Relaxed surfaces of MoO6Cr (P21/m)

Miller indices refer to the conventional cell with roughly a = 13.6 Å, b = 3.6 Å, c = 3.9 Å, beta = 90.3°. A slab's termination, or an adsorbate's site, needn't be the most stable one. Unless it was free, the lattice is the bulk crystal's, which may come from another functional.

A (10-1) slab (6 Cr, 6 Mo and 36 O atoms), relaxed in r2SCAN+rVV10:
48
Lattice="3.5609 0 0 0 13.8911 0 0 0 26.8526" pbc="T T F"
O 0.89 5.778 6.716
O 2.671 0.827 7.885
O 0.89 3.708 8.152
Cr 0.89 5.266 8.184
O 0.89 10.089 8.573
O 2.671 5.575 8.705
O 2.671 12.033 9.24
Mo 2.671 0.494 9.529
O 0.89 6.662 9.588
Mo 0.89 11.412 9.596
O 0.89 13.629 9.753
Cr 2.671 6.918 10.126
O 2.671 8.482 10.182
O 2.671 2.005 10.259
O 0.89 4.167 11.043
O 0.89 10.813 11.201
O 2.671 6.379 11.587
O 2.671 13.39 11.784
O 0.89 2.098 12.477
Cr 0.89 3.66 12.516
O 0.89 8.449 12.657
O 2.671 3.938 13.055
O 2.671 10.641 13.168
Mo 0.89 9.954 13.383
Mo 2.671 13.045 13.47
O 0.89 12.357 13.684
O 0.89 5.17 13.798
O 2.671 0.658 14.195
Cr 2.671 5.448 14.337
O 2.671 7.01 14.376
O 0.89 9.608 15.069
O 0.89 2.729 15.266
O 2.671 12.185 15.652
O 2.671 4.941 15.81
O 0.89 7.102 16.594
O 0.89 0.626 16.671
Cr 0.89 2.189 16.727
O 2.671 9.37 17.1
O 2.671 2.445 17.265
Mo 0.89 8.614 17.324
Mo 2.671 11.587 17.256
O 0.89 10.965 17.613
O 0.89 3.533 18.148
O 2.671 12.91 18.28
Cr 2.671 3.841 18.669
O 2.671 5.399 18.701
O 0.89 8.281 18.967
O 2.671 3.329 20.137

A (301) slab (8 Cr, 8 Mo and 48 O atoms), relaxed in r2SCAN+rVV10 with the first 26 atoms held:
64
Lattice="3.5609 0 0 0 17.9438 0 0 0 28.4019" pbc="T T F"
O 0.89 2.45 11.955
O 0.89 11.355 12.135
O 0.89 14.284 12.111
O 0.89 5.254 12.237
Cr 2.671 5.852 12.242
Cr 0.89 3.437 13.168
O 2.671 4.035 13.173
O 2.671 12.949 13.299
O 2.671 15.878 13.274
O 2.671 0.606 13.469
O 2.671 6.839 13.455
O 2.671 9.466 13.951
Mo 0.89 12.779 13.981
Mo 2.671 17.177 14.42
O 0.89 2.547 14.451
O 0.89 5.174 14.947
O 0.89 11.407 14.933
O 0.89 14.078 15.128
O 0.89 17.007 15.103
O 0.89 7.977 15.229
Cr 2.671 8.575 15.234
Cr 0.89 6.161 16.16
O 2.671 6.759 16.165
O 2.671 0.658 16.267
O 2.671 15.673 16.291
O 2.671 9.562 16.447
O 2.671 10.607 7.116
O 2.671 13.225 7.556
O 2.671 3.488 7.72
Mo 2.671 11.748 8.347
O 0.89 17.294 8.741
Cr 2.671 2.864 9.146
O 0.89 11.472 9.09
O 0.89 2.279 9.177
O 2.671 1.034 9.821
Cr 0.89 0.427 9.856
O 2.671 4.021 10.203
O 2.671 10.13 10.17
O 2.671 13.05 10.37
O 2.671 15.708 10.368
O 2.671 6.691 10.929
Mo 0.89 10.177 10.897
O 0.89 17.644 11.239
Mo 2.671 14.413 11.421
O 0.89 8.696 11.68
O 2.671 3.316 16.722
Mo 0.89 15.543 16.981
O 2.671 12.313 17.163
Mo 2.671 1.836 17.505
O 0.89 5.322 17.473
O 0.89 14.248 18.034
O 0.89 16.906 18.032
O 0.89 1.883 18.232
O 0.89 7.992 18.199
Cr 2.671 11.585 18.546
O 0.89 10.979 18.58
O 2.671 9.734 19.224
O 2.671 0.541 19.312
Cr 0.89 9.148 19.256
O 2.671 12.663 19.661
Mo 0.89 0.265 20.055
O 0.89 8.525 20.682
O 0.89 16.731 20.846
O 0.89 1.406 21.286

A (30-1) slab (8 Cr, 8 Mo and 48 O atoms), relaxed in r2SCAN+rVV10 with the first 26 atoms held:
64
Lattice="3.5609 0 0 0 18.0247 0 0 0 28.0209" pbc="T T F"
O 2.671 8.461 11.795
Mo 0.89 13.941 11.801
O 2.671 17.659 11.846
O 2.671 14.636 11.909
O 2.671 5.754 11.956
O 0.89 6.794 13.086
O 0.89 15.938 13.133
O 0.89 4.088 13.248
O 0.89 12.915 13.196
Mo 2.671 16.633 13.241
O 0.89 10.133 13.497
O 0.89 1.61 13.566
Cr 2.671 6.843 13.682
Cr 0.89 2.968 14.338
O 2.671 8.2 14.455
O 2.671 17.702 14.524
O 2.671 5.723 14.773
Mo 0.89 11.203 14.78
O 2.671 14.921 14.824
O 2.671 3.016 14.935
O 2.671 11.898 14.888
O 0.89 4.056 16.065
O 0.89 13.2 16.111
O 0.89 1.35 16.226
O 0.89 10.177 16.175
Mo 2.671 13.895 16.22
O 0.89 8.221 7.353
O 0.89 10.746 7.367
O 0.89 16.005 7.556
Cr 0.89 9.479 8.269
O 2.671 9.436 8.867
O 2.671 17.522 8.937
O 2.671 2.507 8.956
Mo 0.89 16.817 9.018
O 0.89 0.7 10.118
O 0.89 6.858 10.233
O 0.89 9.688 10.222
O 0.89 15.612 10.24
Mo 2.671 1.477 10.28
O 0.89 12.884 10.504
O 0.89 4.391 10.555
Cr 2.671 9.672 10.796
Cr 0.89 5.745 11.33
O 2.671 2.493 11.613
O 2.671 11.001 11.61
O 0.89 7.318 16.408
O 0.89 16.834 16.411
Cr 2.671 4.065 16.691
Cr 0.89 0.139 17.225
O 2.671 5.42 17.466
O 2.671 14.951 17.516
Mo 0.89 8.334 17.741
O 2.671 0.123 17.799
O 2.671 2.952 17.788
O 2.671 12.223 17.781
O 2.671 9.111 17.902
Mo 2.671 11.019 19.003
O 0.89 7.304 19.065
O 0.89 10.314 19.084
O 0.89 0.375 19.154
Cr 2.671 0.332 19.752
O 2.671 11.831 20.465
O 2.671 1.59 20.668
O 2.671 17.089 20.654

A (101) slab (6 Cr, 6 Mo and 36 O atoms), relaxed in r2SCAN+rVV10 with the first 16 atoms held:
48
Lattice="3.5609 0 0 0 13.8561 0 0 0 27.0987" pbc="T T F"
O 0.89 8.765 11.925
O 0.89 1.698 12.059
O 2.671 6.447 12.494
Mo 2.671 4.798 12.759
O 2.671 13.066 12.88
O 0.89 4.35 13.302
Cr 0.89 9.131 13.446
O 0.89 11.171 13.391
O 2.671 9.668 13.708
Cr 2.671 11.709 13.653
O 2.671 2.633 13.797
O 0.89 7.773 14.218
Mo 0.89 2.185 14.339
O 0.89 0.537 14.604
O 2.671 5.286 15.04
O 2.671 12.075 15.173
O 2.671 2.913 7.215
O 0.89 7.439 7.671
O 2.671 5.241 8.465
O 2.671 11.636 8.641
Mo 2.671 3.589 8.75
Cr 0.89 7.914 9.148
O 0.89 3.098 9.365
O 2.671 8.478 9.381
O 0.89 9.882 9.363
Cr 2.671 10.416 9.613
O 2.671 1.426 9.777
O 0.89 6.651 10.066
Mo 0.89 1.145 10.443
O 0.89 13.328 10.494
O 2.671 10.945 11.086
O 2.671 4.121 11.174
O 0.89 2.862 15.925
O 0.89 9.895 16.013
O 2.671 7.511 16.604
Mo 2.671 5.838 16.656
O 2.671 0.332 17.033
O 0.89 5.558 17.322
Cr 0.89 10.424 17.486
O 2.671 3.886 17.734
O 2.671 10.958 17.736
O 0.89 12.361 17.718
Cr 2.671 12.925 17.951
Mo 0.89 3.394 18.349
O 0.89 9.203 18.458
O 0.89 1.742 18.634
O 2.671 13.4 19.428
O 0.89 4.071 19.884

A (20-1) slab (8 Cr, 8 Mo and 48 O atoms), relaxed in r2SCAN+rVV10 with the first 34 atoms held:
64
Lattice="3.5609 0 0 0 15.5742 0 0 0 30.4659" pbc="T T F"
O 0.89 2.35 11.523
O 2.671 6.618 11.922
Cr 0.89 3.83 12.023
O 0.89 11.257 12.446
O 2.671 3.992 12.598
O 2.671 0.636 12.834
O 0.89 8.585 13.274
O 0.89 5.229 13.509
O 2.671 13.538 13.661
Cr 2.671 5.391 14.085
O 0.89 2.603 14.185
Mo 0.89 9.88 14.328
O 2.671 10.583 14.302
O 2.671 6.871 14.584
O 0.89 0.232 14.971
Mo 2.671 12.798 15.227
O 0.89 12.095 15.253
O 2.671 4.5 15.37
Cr 0.89 1.713 15.47
O 0.89 9.14 15.894
O 2.671 1.874 16.046
O 2.671 14.093 16.281
O 0.89 6.467 16.721
O 0.89 3.111 16.956
O 2.671 11.42 17.108
Cr 2.671 3.273 17.532
O 0.89 0.486 17.632
O 2.671 8.465 17.749
Mo 0.89 7.762 17.775
O 2.671 4.753 18.031
O 0.89 13.689 18.418
O 0.89 9.977 18.701
Mo 2.671 10.68 18.674
O 2.671 2.382 18.817
O 0.89 7.762 7.101
O 0.89 5.312 7.698
Cr 0.89 6.753 8.284
O 2.671 6.853 8.879
O 0.89 10.964 9.736
O 0.89 7.482 10.113
O 2.671 0.176 10.22
O 0.89 4.707 10.726
Cr 2.671 7.58 10.683
O 2.671 12.785 10.725
Mo 0.89 12.105 10.963
O 2.671 9.06 11.178
O 0.89 14.183 11.697
Mo 2.671 14.973 11.708
Cr 0.89 15.164 18.911
O 0.89 7.023 19.336
O 2.671 15.254 19.496
O 2.671 11.959 19.75
O 0.89 4.188 20.161
O 2.671 9.322 20.527
O 0.89 0.483 20.651
Cr 2.671 0.619 21.241
Mo 0.89 5.473 21.236
O 2.671 6.265 21.227
O 2.671 2.094 21.745
Mo 2.671 8.359 21.946
O 0.89 7.679 22.158
O 2.671 15.262 22.486
O 0.89 4.745 22.748
O 2.671 9.426 23.233

A (001) slab (6 Cr, 6 Mo and 36 O atoms), relaxed in r2SCAN+rVV10 with the first 18 atoms held:
48
Lattice="3.5609 0 0 0 13.2706 0 0 0 28.8277" pbc="T T F"
Mo 0.89 11.754 11.723
Cr 0.89 5.387 12.897
O 0.89 3.863 13.239
O 2.671 1.244 13.299
O 2.671 5.825 13.305
O 0.89 7.355 13.44
O 0.89 11.935 13.446
O 2.671 9.316 13.505
Cr 2.671 7.792 13.848
Mo 2.671 1.425 15.021
O 2.671 3.08 15.249
O 0.89 0.838 15.409
O 0.89 5.462 15.382
O 2.671 7.699 15.409
O 2.671 12.323 15.382
O 0.89 10.081 15.541
Mo 0.89 11.736 15.769
Cr 0.89 5.369 16.943
O 0.89 5.476 6.781
Cr 0.89 5.457 8.336
O 2.671 5.916 8.739
O 0.89 3.968 8.797
O 2.671 9.145 9.018
O 2.671 1.215 9.21
O 0.89 7.249 9.176
Cr 2.671 7.686 9.573
Mo 2.671 1.393 10.878
O 2.671 3.055 11.104
O 2.671 7.749 11.135
O 2.671 12.205 11.153
O 0.89 0.705 11.29
O 0.89 5.466 11.339
O 0.89 10.119 11.374
O 2.671 1.27 17.312
O 0.89 3.864 17.367
O 2.671 5.76 17.397
O 0.89 11.917 17.486
O 2.671 9.046 17.816
O 0.89 7.089 17.864
Cr 2.671 7.551 18.263
Mo 2.671 1.24 19.023
O 2.671 2.832 19.538
O 2.671 12.333 19.484
O 0.89 0.766 19.559
O 0.89 10.01 19.708
O 2.671 7.519 19.814
Mo 0.89 11.674 19.92
O 0.89 11.873 21.586

A (001) slab (6 Cr, 6 Mo and 36 O atoms), relaxed in r2SCAN+rVV10:
48
Lattice="3.5609 0 0 0 13.2706 0 0 0 26.7452" pbc="T T F"
O 0.89 5.764 6.609
O 0.89 10.501 7.081
O 2.671 12.65 7.109
Mo 0.89 12.085 7.61
Cr 0.89 5.704 8.165
O 0.89 4.203 8.587
O 2.671 6.149 8.571
O 0.89 7.453 9.083
O 2.671 9.369 9.069
O 2.671 1.223 9.233
O 0.89 11.983 9.305
Cr 2.671 7.87 9.513
Mo 2.671 1.463 10.913
O 2.671 3.135 11.077
O 2.671 7.821 11.069
O 0.89 5.519 11.207
O 0.89 0.851 11.349
O 2.671 12.344 11.312
O 0.89 10.151 11.435
Mo 0.89 11.796 11.748
Cr 0.89 5.48 12.766
O 0.89 3.981 13.198
O 2.671 5.912 13.196
O 2.671 1.304 13.286
O 0.89 7.304 13.55
O 2.671 9.235 13.547
O 0.89 11.911 13.459
Cr 2.671 7.736 13.979
Mo 2.671 1.42 14.997
O 2.671 3.065 15.31
O 0.89 0.872 15.434
O 2.671 12.365 15.397
O 2.671 7.697 15.538
O 0.89 5.395 15.677
O 0.89 10.081 15.668
Mo 0.89 11.752 15.832
Cr 0.89 5.346 17.232
O 2.671 1.233 17.44
O 0.89 11.992 17.512
O 0.89 3.847 17.676
O 2.671 5.762 17.663
O 0.89 7.067 18.174
O 2.671 9.013 18.158
Cr 2.671 7.512 18.58
Mo 2.671 1.131 19.135
O 0.89 0.565 19.636
O 2.671 2.714 19.664
O 2.671 7.451 20.136
